Relaxed structures from a DFT study of Sn on Se's site in free-standing monolayer InSe

They can include metastable forms and reference structures, such as a clean host or a free molecule. Learned potentials proposed many of the starting structures, and made any amorphous part.

A slab (In72Se71Sn), relaxed in HSE06:
144
Lattice="24.2335 0 0 -12.1167 20.9868 0 0 0 21" pbc="T T F"
Se 10.097 5.828 7.743
Se 14.138 5.828 7.744
Se 8.077 9.327 7.743
Se 12.118 9.327 7.738
Se 16.158 9.327 7.743
Se 10.097 12.827 7.743
Se 14.138 12.827 7.743
Se 4.069 2.309 7.753
Se 8.1 2.321 7.754
Se 12.118 2.323 7.751
Se 16.135 2.321 7.755
Se 20.165 2.309 7.753
Se 6.043 5.82 7.808
Se 18.191 5.82 7.807
Se -2.014 5.867 7.754
Se 2.014 5.867 7.753
Se 0.001 9.293 7.845
Se -4.04 9.351 7.755
Se 4.041 9.351 7.755
Se -6.05 12.829 7.75
Se -2.014 12.824 7.77
Se 2.015 12.824 7.771
Se 6.051 12.829 7.751
Se -8.058 16.309 7.754
Se -4.037 16.328 7.77
Se 0.001 16.323 7.77
Se 4.038 16.328 7.771
Se 8.058 16.31 7.755
Se 12.117 16.341 7.808
Se -10.063 19.807 7.753
Se -6.088 19.838 7.845
Se -2.022 19.817 7.77
Se 2.024 19.817 7.771
Se 6.089 19.838 7.845
Se 10.062 19.807 7.753
In 8.089 0.004 9.039
In 16.146 0.004 9.04
In 6.092 3.464 9.03
In 10.11 3.501 9.006
In 14.125 3.501 9.006
In 18.142 3.465 9.029
In -4.027 7.041 9.031
In 4.028 7.041 9.03
In 8.087 7 9.007
In 12.117 6.997 8.994
In 16.147 7.001 9.008
In -2.028 10.501 9.04
In 2.029 10.501 9.04
In 6.068 10.502 9.006
In 10.099 10.492 8.994
In 14.136 10.493 8.994
In 18.167 10.502 9.006
In -4.036 13.992 9.019
In 0.001 13.994 9.027
In 4.038 13.992 9.019
In 8.075 13.979 9.006
In 12.118 13.98 9.008
In 16.16 13.979 9.005
In -10.051 17.477 9.029
In -6.056 17.477 9.039
In -2.017 17.488 9.027
In 2.018 17.488 9.027
In 6.057 17.478 9.041
In 10.053 17.476 9.03
In 0.001 20.984 9.019
In 3.996 0.024 9.097
In 20.236 0.024 9.097
In 0 6.949 9.098
In 2.419 3.728 9.249
Se -0.001 2.333 9.278
In 21.815 3.728 9.251
In 12.116 20.525 9.251
In 8.102 0.005 11.836
In 16.134 0.005 11.837
In 6.133 3.477 11.837
In 10.123 3.503 11.803
In 14.112 3.503 11.804
In 18.101 3.477 11.837
In 8.099 7.007 11.803
In 12.117 7 11.794
In 16.136 7.007 11.804
In -4.056 7.07 11.838
In 4.059 7.069 11.838
In -2.035 10.51 11.837
In 2.036 10.51 11.837
In 6.077 10.512 11.803
In 10.102 10.491 11.794
In 14.133 10.491 11.794
In 18.159 10.512 11.803
In -4.036 13.992 11.82
In 0.001 13.996 11.825
In 4.038 13.992 11.82
In 8.071 13.967 11.804
In 12.117 13.967 11.804
In 16.164 13.966 11.803
In -10.042 17.435 11.837
In 10.043 17.436 11.837
In -6.051 17.467 11.836
In -2.014 17.486 11.825
In 2.016 17.486 11.825
In 6.053 17.467 11.837
In 0.001 20.984 11.82
In 4.011 0.017 11.916
In 20.227 0.017 11.916
In 0.001 6.96 11.918
Sn 0 2.332 12.01
In 2.381 3.707 12.049
In 21.852 3.708 12.05
In 12.119 20.569 12.052
Se 6.078 5.84 13.044
Se 18.158 5.84 13.044
Se 12.118 16.302 13.044
Se 8.152 2.331 13.098
Se 12.117 2.331 13.071
Se 16.084 2.331 13.099
Se 10.11 5.835 13.059
Se 14.125 5.835 13.059
Se 8.089 9.335 13.059
Se 12.118 9.327 13.05
Se 16.146 9.335 13.059
Se -4.074 9.391 13.099
Se 0.001 9.352 13.071
Se 4.076 9.391 13.099
Se -6.057 12.825 13.07
Se -2.018 12.84 13.085
Se 2.019 12.84 13.085
Se 6.059 12.825 13.071
Se 10.097 12.812 13.059
Se 14.138 12.812 13.059
Se -8.04 16.26 13.098
Se -4.024 16.316 13.085
Se 0.001 16.323 13.082
Se 4.026 16.316 13.085
Se 8.042 16.26 13.099
Se -6.035 19.808 13.071
Se -2.006 19.812 13.085
Se 2.008 19.812 13.085
Se 6.038 19.809 13.07
Se 4.24 2.304 13.259
Se 19.995 2.304 13.26
Se -2.095 6.017 13.262
Se 2.097 6.017 13.26
Se -9.971 19.66 13.26
Se 9.974 19.66 13.26

A slab (In72Se71Sn, charge -1, net moment 1 μB), relaxed in r2SCAN+rVV10:
144
Lattice="24.0428 0 0 -12.0214 20.8217 0 0 0 21" pbc="T T F"
Se 8.017 2.316 7.388
Se 12.028 2.312 7.38
Se 16.039 2.308 7.391
Se 20.058 2.298 7.429
Se 2.011 5.756 7.446
Se 6.02 5.789 7.379
Se 10.031 5.787 7.379
Se 14.043 5.783 7.387
Se 18.055 5.775 7.405
Se -3.998 9.233 7.414
Se 0.001 9.235 7.41
Se 16.042 9.25 7.397
Se 4.009 9.259 7.383
Se 8.025 9.261 7.376
Se 12.037 9.259 7.381
Se -6.014 12.721 7.405
Se -2.011 12.715 7.397
Se 1.995 12.716 7.393
Se 6.009 12.73 7.372
Se 10.027 12.734 7.382
Se 14.031 12.731 7.396
Se -8.029 16.21 7.414
Se -4.024 16.198 7.398
Se -0.014 16.19 7.391
Se 3.997 16.191 7.388
Se 8.009 16.2 7.383
Se 12.026 16.21 7.399
Se -6.034 19.68 7.414
Se -2.02 19.667 7.396
Se 1.993 19.661 7.388
Se 6.004 19.661 7.4
Se 10.016 19.683 7.423
Se 0.061 2.332 7.485
Se 3.98 2.341 7.458
Se -1.979 5.749 7.454
Se -10.045 19.699 7.464
In 6.013 10.414 8.648
In 8.013 13.886 8.65
In 3.993 0.031 8.721
In 7.996 0.01 8.677
In 12.011 0.001 8.66
In 6.009 3.479 8.673
In 10.021 3.47 8.654
In 14.035 3.465 8.657
In 18.052 3.455 8.678
In -3.978 6.914 8.701
In 0.025 6.923 8.718
In 4.012 6.939 8.666
In 8.018 6.942 8.651
In 12.035 6.941 8.654
In 16.052 6.931 8.67
In -5.996 10.403 8.678
In -1.995 10.399 8.68
In 2.004 10.397 8.673
In 10.028 10.417 8.651
In 14.038 10.414 8.664
In -8.014 13.895 8.678
In -4.01 13.883 8.671
In -0.008 13.875 8.666
In 4.003 13.874 8.657
In 12.026 13.897 8.666
In 1.993 17.348 8.662
In 6.004 17.348 8.666
In -10.029 17.381 8.702
In -6.023 17.369 8.682
In -2.017 17.353 8.667
In 10.013 17.365 8.667
In 4.001 20.817 8.667
In 8.007 20.81 8.707
In 24.014 0.032 8.789
In -1.969 3.43 8.764
In 2.026 3.493 8.905
In 12.003 0.001 11.445
In 10.03 3.474 11.437
In 14.029 3.466 11.44
In 8.03 6.949 11.435
In 12.039 6.943 11.437
In 4.036 6.966 11.446
In 6.024 10.424 11.43
In 10.032 10.417 11.434
In 14.039 10.414 11.448
In 3.999 13.869 11.442
In 8.009 13.874 11.433
In 1.986 17.345 11.446
In 9.992 17.335 11.447
In 7.99 0.014 11.463
In 3.975 0.052 11.504
In 18.043 3.447 11.46
In 6.026 3.486 11.453
In -3.953 6.877 11.486
In 0.033 6.912 11.503
In 16.056 6.929 11.454
In -5.991 10.395 11.463
In -1.998 10.398 11.464
In 2.006 10.395 11.46
In -8.018 13.902 11.463
In -4.012 13.884 11.455
In -0.009 13.874 11.45
In 12.027 13.898 11.45
In 5.992 17.334 11.451
In -10.051 17.416 11.485
In -6.029 17.371 11.467
In -2.02 17.353 11.451
In 3.983 20.813 11.452
In 7.969 20.791 11.496
In 23.86 0.222 11.592
In -1.826 3.22 11.559
In 1.837 3.432 11.738
Se 8.048 2.328 12.728
Se 12.027 2.314 12.718
Se 16.011 2.304 12.725
Se -1.957 5.684 12.728
Se 6.045 5.808 12.723
Se 10.037 5.791 12.709
Se 14.036 5.781 12.715
Se 18.042 5.764 12.739
Se -3.994 9.226 12.737
Se 16.035 9.248 12.727
Se -0.001 9.261 12.745
Se 4.04 9.291 12.724
Se 8.031 9.267 12.707
Se 12.032 9.257 12.714
Se -6.014 12.721 12.727
Se -2.012 12.724 12.729
Se 1.996 12.722 12.721
Se 6.011 12.727 12.716
Se 10.02 12.727 12.711
Se 14.025 12.725 12.726
Se -8.034 16.214 12.739
Se -4.02 16.196 12.729
Se -0.017 16.19 12.722
Se 3.982 16.178 12.719
Se 7.987 16.163 12.723
Se 12.005 16.197 12.737
Se 5.948 19.63 12.745
Se -10.091 19.739 12.728
Se -6.024 19.672 12.746
Se -2.018 19.666 12.723
Se 1.974 19.656 12.721
Se 4.093 2.343 12.775
Se 19.993 2.28 12.756
Se 2.081 5.899 12.789
Se 9.928 19.583 12.769
Sn 0.048 2.292 13.628

A slab (In72Se71Sn, charge -1, net moment 1 μB), relaxed in r2SCAN+rVV10:
144
Lattice="24.0428 0 0 -12.0214 20.8217 0 0 0 21" pbc="T T F"
Se 12.019 2.307 7.633
Se 10.011 5.78 7.628
Se 14.028 5.78 7.629
Se 8.008 9.25 7.629
Se 16.031 9.25 7.629
Se 12.02 9.253 7.618
Se -6.008 12.726 7.633
Se 6.004 12.725 7.634
Se 10.016 12.728 7.629
Se 14.023 12.728 7.629
Se 3.971 2.316 7.749
Se 8.004 2.308 7.655
Se 16.034 2.308 7.654
Se 20.068 2.316 7.75
Se 1.988 5.75 7.749
Se 5.995 5.774 7.67
Se 18.044 5.774 7.668
Se -4.002 9.248 7.654
Se -0.002 9.221 7.709
Se 3.998 9.248 7.655
Se -2.003 12.715 7.658
Se 1.999 12.716 7.657
Se -8.017 16.202 7.654
Se -4.015 16.199 7.658
Se -0.002 16.193 7.653
Se 4.011 16.199 7.658
Se 8.013 16.202 7.655
Se 12.02 16.21 7.669
Se -6.04 19.68 7.708
Se -2.013 19.665 7.657
Se 2.01 19.665 7.658
Se 6.036 19.679 7.709
Se 10.035 19.69 7.748
Se -1.992 5.751 7.75
Se -10.039 19.69 7.75
Se -0.001 2.313 8.009
In 8.008 0.004 8.946
In 12.019 -0.001 8.922
In 16.031 0.004 8.948
In 10.015 3.467 8.908
In 14.024 3.467 8.908
In 8.008 6.937 8.912
In 12.019 6.938 8.895
In 16.031 6.936 8.913
In -6.01 10.41 8.908
In -2.008 10.402 8.947
In 2.004 10.403 8.947
In 6.007 10.41 8.909
In 10.015 10.41 8.895
In 14.024 10.41 8.895
In -8.014 13.882 8.908
In -4.01 13.879 8.922
In -0.002 13.878 8.929
In 4.006 13.879 8.923
In 8.011 13.881 8.909
In 12.019 13.885 8.913
In -6.021 17.351 8.946
In -2.007 17.351 8.929
In 2.003 17.351 8.929
In 6.016 17.351 8.948
In 3.984 0.012 9.03
In 20.055 0.011 9.03
In 6.004 3.461 8.957
In 18.034 3.461 8.956
In -4.001 6.94 8.956
In -0.001 6.914 9.029
In 3.996 6.939 8.957
In -10.015 17.356 8.958
In 10.011 17.357 8.957
In 2.058 3.501 9.2
In 21.982 3.5 9.199
In 12.018 20.756 9.196
In 8.024 0.003 11.731
In 12.019 -0.001 11.707
In 16.016 0.003 11.732
In 6.061 3.466 11.737
In 10.034 3.471 11.691
In 14.005 3.47 11.691
In 17.977 3.466 11.736
In 8.02 6.943 11.696
In 12.019 6.943 11.678
In 16.02 6.943 11.696
In -4.034 6.987 11.736
In 4.029 6.986 11.737
In -2.015 10.416 11.731
In 2.011 10.417 11.732
In 6.02 10.424 11.691
In 10.019 10.408 11.678
In 14.02 10.408 11.678
In 18.02 10.424 11.691
In -4.009 13.88 11.708
In -0.002 13.882 11.713
In 4.005 13.88 11.708
In 8.005 13.863 11.691
In 12.019 13.872 11.696
In 16.034 13.864 11.691
In -9.991 17.305 11.738
In -6.012 17.338 11.731
In -2.003 17.349 11.713
In 1.999 17.349 11.713
In 6.008 17.339 11.732
In 9.987 17.307 11.737
In 4 0.003 11.82
In 20.041 0.002 11.82
In -0.001 6.932 11.819
In 2.059 3.502 12.018
In 21.978 3.504 12.017
In 12.02 20.754 12.013
Se 8.079 2.314 13.005
Se 12.019 2.313 12.979
Se 15.96 2.314 13.006
Se 6.038 5.8 12.992
Se 10.029 5.788 12.963
Se 14.011 5.788 12.963
Se 18.001 5.799 12.992
Se -4.045 9.31 13.006
Se -0.002 9.301 13.016
Se 4.041 9.309 13.005
Se 8.024 9.261 12.963
Se 12.02 9.253 12.957
Se 16.016 9.261 12.963
Se -6.013 12.723 12.979
Se -2.007 12.739 12.991
Se 2.003 12.739 12.992
Se 6.009 12.723 12.979
Se 10.014 12.709 12.963
Se 14.025 12.71 12.963
Se -7.984 16.134 13.006
Se 7.981 16.134 13.005
Se -3.996 16.184 12.991
Se -0.002 16.193 12.988
Se 3.992 16.184 12.992
Se 12.019 16.16 12.993
Se -5.97 19.639 13.016
Se 5.967 19.64 13.017
Se -1.99 19.656 12.992
Se 1.987 19.656 12.991
Se 4.179 2.299 13.11
Se 19.86 2.299 13.11
Se -2.081 5.941 13.11
Se 2.077 5.939 13.11
Se -9.922 19.521 13.109
Se 9.919 19.521 13.11
Sn -0.003 2.312 13.382

A slab (In72Se71Sn, charge -1, net moment 1 μB), relaxed in HSE06:
144
Lattice="24.2335 0 0 -12.1167 20.9868 0 0 0 21" pbc="T T F"
Se 10.093 5.828 7.648
Se 14.14 5.828 7.649
Se 8.074 9.325 7.648
Se 12.117 9.327 7.637
Se 16.159 9.325 7.648
Se 10.097 12.829 7.647
Se 14.136 12.829 7.647
Se 8.071 2.328 7.674
Se 12.117 2.326 7.652
Se 16.162 2.328 7.674
Se 6.045 5.822 7.686
Se 18.188 5.822 7.686
Se -4.033 9.324 7.674
Se 0 9.3 7.723
Se 4.032 9.324 7.674
Se -6.053 12.828 7.651
Se -2.017 12.819 7.675
Se 2.017 12.819 7.675
Se 6.053 12.828 7.651
Se -8.078 16.331 7.672
Se -4.043 16.328 7.675
Se 0 16.323 7.671
Se 4.043 16.328 7.675
Se 8.077 16.331 7.673
Se 12.117 16.338 7.684
Se -6.082 19.835 7.723
Se -2.026 19.822 7.676
Se 2.026 19.822 7.676
Se 6.082 19.835 7.723
Se 4.007 2.336 7.765
Se 20.226 2.336 7.766
Se -2.007 5.8 7.766
Se 2.007 5.8 7.765
Se -10.117 19.847 7.765
Se 10.116 19.847 7.764
Se 0 2.333 8.001
In 8.073 0.005 8.944
In 12.116 0.001 8.919
In 16.16 0.005 8.944
In 10.097 3.496 8.906
In 14.136 3.496 8.906
In 8.072 6.992 8.91
In 12.116 6.995 8.893
In 16.161 6.992 8.91
In -6.057 10.494 8.905
In -2.022 10.487 8.943
In 2.021 10.487 8.943
In 6.057 10.494 8.905
In 10.096 10.494 8.893
In 14.137 10.494 8.893
In -8.076 13.992 8.905
In -4.04 13.991 8.919
In 0 13.99 8.925
In 4.04 13.991 8.919
In 8.076 13.992 8.905
In 12.116 13.997 8.908
In -6.065 17.49 8.943
In -2.021 17.49 8.926
In 2.02 17.49 8.926
In 6.064 17.49 8.943
In 4.02 0.011 9.02
In 20.213 0.011 9.02
In 6.053 3.49 8.953
In 18.18 3.491 8.953
In -4.031 6.995 8.953
In 0 6.974 9.021
In 4.03 6.995 8.952
In -10.093 17.496 8.951
In 10.093 17.497 8.951
In 2.067 3.526 9.189
In 22.167 3.525 9.189
In 12.116 20.932 9.188
In 8.089 0.003 11.743
In 12.116 0 11.719
In 16.144 0.003 11.743
In 6.111 3.496 11.747
In 10.115 3.499 11.703
In 14.118 3.498 11.703
In 18.122 3.496 11.747
In -4.064 7.043 11.747
In 4.063 7.042 11.747
In 8.085 7 11.707
In 12.117 6.999 11.691
In 16.149 6.999 11.708
In -6.069 10.509 11.702
In -2.028 10.501 11.742
In 2.027 10.502 11.742
In 6.068 10.509 11.702
In 10.1 10.492 11.69
In 14.133 10.492 11.691
In -8.07 13.975 11.701
In -4.039 13.991 11.718
In 0 13.994 11.724
In 4.039 13.991 11.718
In 8.069 13.975 11.701
In 12.116 13.983 11.705
In -10.069 17.444 11.745
In 10.069 17.445 11.745
In -6.056 17.478 11.742
In -2.017 17.488 11.724
In 2.017 17.487 11.724
In 6.055 17.478 11.742
In 4.038 0.001 11.824
In 20.196 0.001 11.824
In 0 6.994 11.825
In 2.084 3.535 12.023
In 22.149 3.535 12.023
In 12.116 20.913 12.021
Se 12.116 9.328 12.947
Se 8.143 2.333 12.994
Se 12.116 2.332 12.97
Se 16.09 2.333 12.994
Se 6.088 5.847 12.982
Se 10.109 5.835 12.953
Se 14.124 5.835 12.954
Se 18.145 5.847 12.983
Se 8.088 9.336 12.953
Se 16.145 9.336 12.953
Se -4.073 9.384 12.994
Se 0 9.377 13.007
Se 4.073 9.384 12.993
Se -6.059 12.825 12.969
Se -2.021 12.842 12.981
Se 2.02 12.842 12.981
Se 6.058 12.825 12.969
Se 10.095 12.812 12.952
Se 14.138 12.812 12.952
Se -8.046 16.265 12.993
Se -4.025 16.314 12.981
Se 0 16.323 12.978
Se 4.025 16.313 12.981
Se 8.046 16.266 12.992
Se 12.116 16.289 12.98
Se -6.016 19.796 13.007
Se -2.005 19.813 12.981
Se 2.004 19.813 12.981
Se 6.016 19.796 13.007
Se 4.212 2.316 13.095
Se 20.021 2.316 13.095
Se -2.093 5.987 13.095
Se 2.093 5.987 13.096
Se -9.998 19.678 13.093
Se 9.997 19.679 13.094
Sn 0 2.332 13.363

A slab (In72Se71Sn, charge -1, net moment 1 μB), relaxed in HSE06:
144
Lattice="24.2335 0 0 -12.1167 20.9868 0 0 0 21" pbc="T T F"
Se 8.08 2.333 7.406
Se 12.122 2.33 7.399
Se 16.164 2.327 7.405
Se 20.215 2.317 7.431
Se 2.028 5.806 7.448
Se 6.07 5.835 7.394
Se 10.112 5.833 7.397
Se 14.154 5.829 7.406
Se 18.197 5.822 7.422
Se -4.031 9.307 7.434
Se -0.001 9.314 7.423
Se 4.04 9.335 7.395
Se 8.09 9.334 7.39
Se 12.133 9.331 7.401
Se 16.17 9.324 7.42
Se -6.062 12.822 7.429
Se -2.03 12.819 7.419
Se 2.008 12.819 7.409
Se 6.055 12.83 7.386
Se 10.107 12.833 7.397
Se 14.144 12.83 7.417
Se -8.092 16.337 7.435
Se -4.057 16.326 7.422
Se -0.017 16.319 7.41
Se 4.025 16.318 7.401
Se 8.07 16.325 7.393
Se 12.123 16.335 7.413
Se -6.081 19.833 7.43
Se -2.037 19.822 7.415
Se 2.005 19.817 7.403
Se 6.046 19.815 7.404
Se 10.093 19.834 7.425
Se 0.062 2.347 7.468
Se 4.013 2.359 7.464
Se -1.995 5.796 7.462
Se -10.126 19.853 7.475
In 8.083 6.997 8.645
In 6.062 10.496 8.639
In 10.107 10.498 8.646
In 4.034 13.984 8.65
In 8.076 13.994 8.641
In 4.025 0.032 8.709
In 8.059 0.009 8.674
In 12.105 0.001 8.657
In -1.978 3.451 8.737
In 6.054 3.505 8.665
In 10.1 3.498 8.651
In 14.145 3.492 8.654
In 18.197 3.481 8.667
In -4.008 6.967 8.695
In 0.026 6.98 8.701
In 4.042 6.995 8.653
In 12.13 6.996 8.652
In 16.179 6.985 8.668
In -6.044 10.485 8.681
In -2.012 10.483 8.678
In 2.019 10.482 8.665
In 14.149 10.496 8.664
In -8.078 14.004 8.68
In -4.043 13.993 8.675
In -0.008 13.986 8.664
In 12.12 14.006 8.661
In -10.111 17.519 8.695
In -6.072 17.506 8.683
In -2.034 17.491 8.668
In 2.007 17.485 8.656
In 6.05 17.485 8.653
In 10.091 17.501 8.653
In 4.032 20.981 8.656
In 8.068 20.975 8.685
In 24.2 0.039 8.766
In 2.034 3.52 8.876
In 10.109 3.499 11.449
In 4.069 7.025 11.446
In 8.093 7.003 11.443
In 12.134 6.997 11.45
In 6.07 10.507 11.436
In 10.111 10.499 11.444
In 4.03 13.981 11.448
In 8.071 13.984 11.438
In 10.068 17.471 11.447
In 4.007 0.049 11.505
In 8.055 0.013 11.474
In 12.099 0 11.456
In -1.838 3.258 11.547
In 6.074 3.513 11.459
In 14.142 3.491 11.451
In 18.188 3.473 11.463
In -3.985 6.935 11.493
In 0.03 6.975 11.5
In 16.183 6.984 11.466
In -6.039 10.479 11.479
In -2.015 10.484 11.476
In 2.021 10.482 11.466
In 14.151 10.495 11.462
In -8.081 14.01 11.479
In -4.044 13.995 11.473
In -0.011 13.986 11.463
In 12.121 14.006 11.459
In -10.128 17.549 11.493
In -6.077 17.508 11.481
In -2.037 17.491 11.466
In 2.001 17.483 11.454
In 6.038 17.471 11.452
In 4.014 20.978 11.455
In 8.032 20.954 11.487
In 24.05 0.204 11.586
In 1.853 3.474 11.725
Se 8.109 2.346 12.716
Se 12.123 2.332 12.708
Se 16.142 2.32 12.709
Se 20.16 2.294 12.725
Se 4.117 2.362 12.747
Se -1.97 5.735 12.705
Se 10.115 5.836 12.698
Se 14.147 5.826 12.705
Se 18.187 5.807 12.724
Se 6.09 5.855 12.706
Se -4.025 9.301 12.726
Se 0.001 9.337 12.729
Se 8.092 9.34 12.692
Se 12.126 9.329 12.704
Se 16.162 9.32 12.72
Se 4.071 9.366 12.707
Se -6.061 12.822 12.723
Se -2.027 12.826 12.723
Se 2.013 12.825 12.708
Se 6.057 12.829 12.701
Se 10.097 12.828 12.697
Se 14.134 12.826 12.718
Se -8.097 16.341 12.73
Se -4.051 16.326 12.724
Se -0.015 16.32 12.713
Se 4.015 16.308 12.704
Se 8.048 16.292 12.704
Se 12.097 16.325 12.719
Se 10 19.737 12.745
Se -6.072 19.83 12.733
Se -2.033 19.823 12.714
Se 1.993 19.812 12.708
Se 5.998 19.787 12.72
Se -10.167 19.89 12.709
Se 2.094 5.952 12.762
Sn 0.064 2.3 13.614

A slab (In72Se71Sn, charge -2), relaxed in r2SCAN+rVV10:
144
Lattice="24.0428 0 0 -12.0214 20.8217 0 0 0 21" pbc="T T F"
Se 12.022 2.309 7.339
Se 10.011 5.78 7.333
Se 14.032 5.78 7.333
Se 8.008 9.249 7.332
Se 16.035 9.249 7.333
Se 12.022 9.253 7.322
Se -6.007 12.725 7.338
Se 6.007 12.725 7.339
Se 10.019 12.731 7.333
Se 14.025 12.731 7.333
Se 7.999 2.31 7.359
Se 16.043 2.309 7.356
Se 5.991 5.772 7.362
Se 18.052 5.771 7.364
Se -3.997 9.242 7.36
Se 0.001 9.224 7.398
Se 3.996 9.241 7.36
Se -2.002 12.715 7.36
Se 2.002 12.715 7.359
Se -8.019 16.209 7.361
Se -4.014 16.2 7.36
Se 0 16.194 7.356
Se 4.014 16.2 7.359
Se 8.018 16.208 7.357
Se 12.021 16.216 7.363
Se -6.035 19.679 7.395
Se -2.012 19.667 7.361
Se 2.012 19.666 7.359
Se 6.037 19.68 7.401
Se 3.952 2.322 7.466
Se 20.092 2.324 7.463
Se -1.983 5.733 7.457
Se 1.984 5.729 7.464
Se -10.049 19.706 7.458
Se 10.052 19.704 7.456
Se -0.001 2.313 7.622
In 7.998 0.004 8.648
In 12.022 0 8.623
In 16.042 0.005 8.648
In 10.009 3.463 8.612
In 14.036 3.463 8.611
In 7.995 6.929 8.612
In 12.022 6.935 8.596
In 16.047 6.93 8.613
In -6.001 10.406 8.612
In -1.999 10.395 8.648
In 2 10.395 8.648
In 6 10.405 8.611
In 10.014 10.412 8.596
In 14.029 10.412 8.596
In -8.013 13.891 8.612
In -4.008 13.88 8.623
In 0 13.876 8.63
In 4.008 13.881 8.623
In 8.013 13.892 8.611
In 12.022 13.902 8.613
In -6.022 17.363 8.648
In -2.007 17.353 8.63
In 2.007 17.353 8.63
In 6.022 17.361 8.647
In 3.982 0.012 8.73
In 20.066 0.015 8.729
In 5.982 3.458 8.662
In 18.06 3.455 8.662
In -3.98 6.92 8.66
In -0.001 6.909 8.729
In 3.982 6.92 8.662
In -10.023 17.383 8.661
In 10.02 17.381 8.66
In -0.001 -0.001 8.951
In -2.001 3.473 8.96
In 2 3.467 8.964
In 8.012 0.005 11.434
In 12.022 0.001 11.408
In 16.03 0.005 11.433
In 6.014 3.459 11.442
In 10.024 3.468 11.394
In 14.022 3.468 11.394
In 18.03 3.455 11.442
In -3.997 6.944 11.44
In 3.998 6.945 11.442
In 8.004 6.934 11.396
In 12.022 6.94 11.379
In 16.039 6.934 11.396
In -6.011 10.416 11.394
In -2.007 10.405 11.433
In 2.008 10.406 11.433
In 6.011 10.414 11.394
In 10.018 10.41 11.379
In 14.025 10.41 11.379
In -8.009 13.878 11.394
In -4.009 13.879 11.407
In 0 13.878 11.414
In 4.009 13.88 11.407
In 8.01 13.877 11.393
In 12.022 13.892 11.396
In 6.017 17.349 11.433
In -10.01 17.358 11.441
In -6.017 17.351 11.433
In -2.005 17.351 11.414
In 2.005 17.351 11.414
In 10.005 17.355 11.441
In 3.993 0.007 11.519
In 20.055 0.008 11.519
In 0 6.922 11.519
In -0.002 0.231 11.79
In -1.802 3.358 11.8
In 1.804 3.351 11.806
Se 8.065 2.318 12.701
Se 12.023 2.316 12.675
Se 15.98 2.317 12.703
Se 6.033 5.796 12.699
Se 10.027 5.789 12.66
Se 14.017 5.789 12.661
Se 18.011 5.794 12.696
Se -4.036 9.291 12.698
Se 0.001 9.301 12.722
Se 4.035 9.292 12.7
Se 8.024 9.258 12.661
Se 12.022 9.254 12.654
Se 16.019 9.258 12.661
Se -6.013 12.722 12.677
Se -2.006 12.736 12.689
Se 2.007 12.738 12.689
Se 6.013 12.722 12.675
Se 10.019 12.713 12.66
Se 14.025 12.713 12.661
Se 7.994 16.149 12.701
Se -7.996 16.151 12.697
Se -3.997 16.184 12.689
Se 0 16.194 12.685
Se 3.997 16.185 12.69
Se 12.02 16.171 12.696
Se -5.969 19.64 12.725
Se 5.971 19.641 12.72
Se -1.99 19.66 12.688
Se 1.991 19.659 12.69
Se 4.128 2.3 12.788
Se 19.92 2.302 12.787
Se -2.052 5.893 12.792
Se 2.052 5.89 12.788
Se -9.952 19.571 12.788
Se 9.952 19.567 12.789
Sn -0.004 2.306 13.678
